Relaxed point defects in Li3In17N18 (Cm)

Each is one defect in a periodic cell, named by the atoms that it adds and removes. Nearby atoms may have rearranged, and its site needn't be the most stable one. Unless it was free, the lattice is the bulk crystal's, which may come from another functional.

One interstitial Cu atom (CuIn51Li9N54), relaxed in r2SCAN with the lattice free:
115
Lattice="9.1985 -5.3529 -0.0059 9.2138 5.379 0.0364 -12.2761 0.0507 17.1995" pbc="T T T"
Li 12.337 0.027 0.025
Li 6.296 0.243 0.107
In 2.233 0.042 1.605
In 14.535 0.079 1.606
In 8.34 -3.467 1.702
In 5.247 -1.772 1.743
In 11.411 -1.829 1.656
In 8.472 0.077 1.741
In 5.255 1.949 1.68
In 11.437 1.906 1.696
In 8.343 3.55 1.68
N 0.145 0.032 2.232
N 12.44 0.035 2.246
N 6.325 0.076 2.236
N 6.29 -3.539 2.354
N 3.218 -1.714 2.367
N 9.396 -1.739 2.402
N 3.236 1.785 2.376
N 9.416 1.854 2.422
N 6.314 3.669 2.381
In 0.165 0.03 4.447
In 6.294 -3.545 4.531
In 3.227 -1.742 4.544
In 12.448 0.04 4.456
In 6.314 0.056 4.459
In 3.238 1.813 4.548
In 9.384 -1.746 4.57
In 9.391 1.842 4.588
In 6.311 3.635 4.553
N 8.356 -3.55 5.172
N 5.3 -1.727 5.162
N 11.447 -1.731 5.197
N 2.195 0.035 5.19
N 8.348 0.047 5.192
N 14.475 0.055 5.212
N 5.305 1.824 5.184
N 11.456 1.818 5.206
N 8.369 3.639 5.21
In 2.226 -3.564 7.349
In 5.293 -1.744 7.348
In -0.851 -1.752 7.352
In -3.936 0.02 7.356
In 2.202 0.025 7.367
In 8.344 0.037 7.372
In -0.853 1.798 7.358
In 5.3 1.813 7.366
In 2.232 3.613 7.383
N 6.288 -3.546 8.029
N 3.235 -1.767 8.017
N 9.361 -1.762 8.025
N 3.239 1.808 8.026
N 9.374 1.822 8.041
N 0.157 0.023 8.059
N 6.301 0.028 8.071
N 12.436 0.034 8.094
N 6.303 3.607 8.052
In 0.159 -3.563 10.178
In -2.905 -1.777 10.188
In 3.24 -1.777 10.19
In -5.976 0.007 10.237
In 0.158 0.02 10.23
In 6.309 0.02 10.249
In -2.917 1.802 10.212
In 3.245 1.794 10.194
In 0.144 3.58 10.204
N 2.204 -3.547 10.886
N -0.855 -1.783 10.879
N 5.279 -1.768 10.925
N -3.913 0.004 10.909
N 2.228 0.008 10.87
N 8.375 0.025 10.918
N -0.872 1.803 10.922
N 5.288 1.818 10.904
N 2.205 3.571 10.87
In -0.845 -1.755 13.044
In 2.216 -0.021 13.032
In 2.16 3.524 13.005
In 2.16 -3.539 13.051
In 5.266 -1.735 13.1
In -3.906 -0.034 13.075
In 8.373 0.016 13.091
In -0.925 1.757 13.094
In 5.278 1.786 13.066
N -5.992 0.021 13.671
N 0.136 -3.548 13.829
N -2.879 -1.817 13.8
N 3.218 -1.797 13.842
N 0.184 0.012 13.779
N 6.328 0.04 13.807
N 3.218 1.767 13.755
N -2.973 1.792 13.895
N 0.131 3.528 13.86
Li -2.429 -4.112 15.309
Cu -6.51 -0.787 15.254
Li -5.287 1.19 15.284
Li 0.611 1.188 15.333
Li 0.684 -1.064 15.371
Li -2.454 4.355 15.414
In 3.341 1.689 15.929
In 0.294 -3.629 16.042
In -2.657 -1.543 15.958
In 3.338 -1.625 16.057
In -2.773 1.789 16.12
In 0.194 3.729 16.095
N -10.227 0.077 16.594
N 2.078 0.075 16.591
N -3.875 -3.333 16.69
N -6.901 -1.804 16.748
N -0.676 -1.743 16.685
N -3.946 0.066 16.731
N -6.856 1.89 16.691
N -0.723 1.866 16.72
N -3.806 3.656 16.708
Li -4.921 -1.624 16.972
Li -3.085 -5.222 17.189
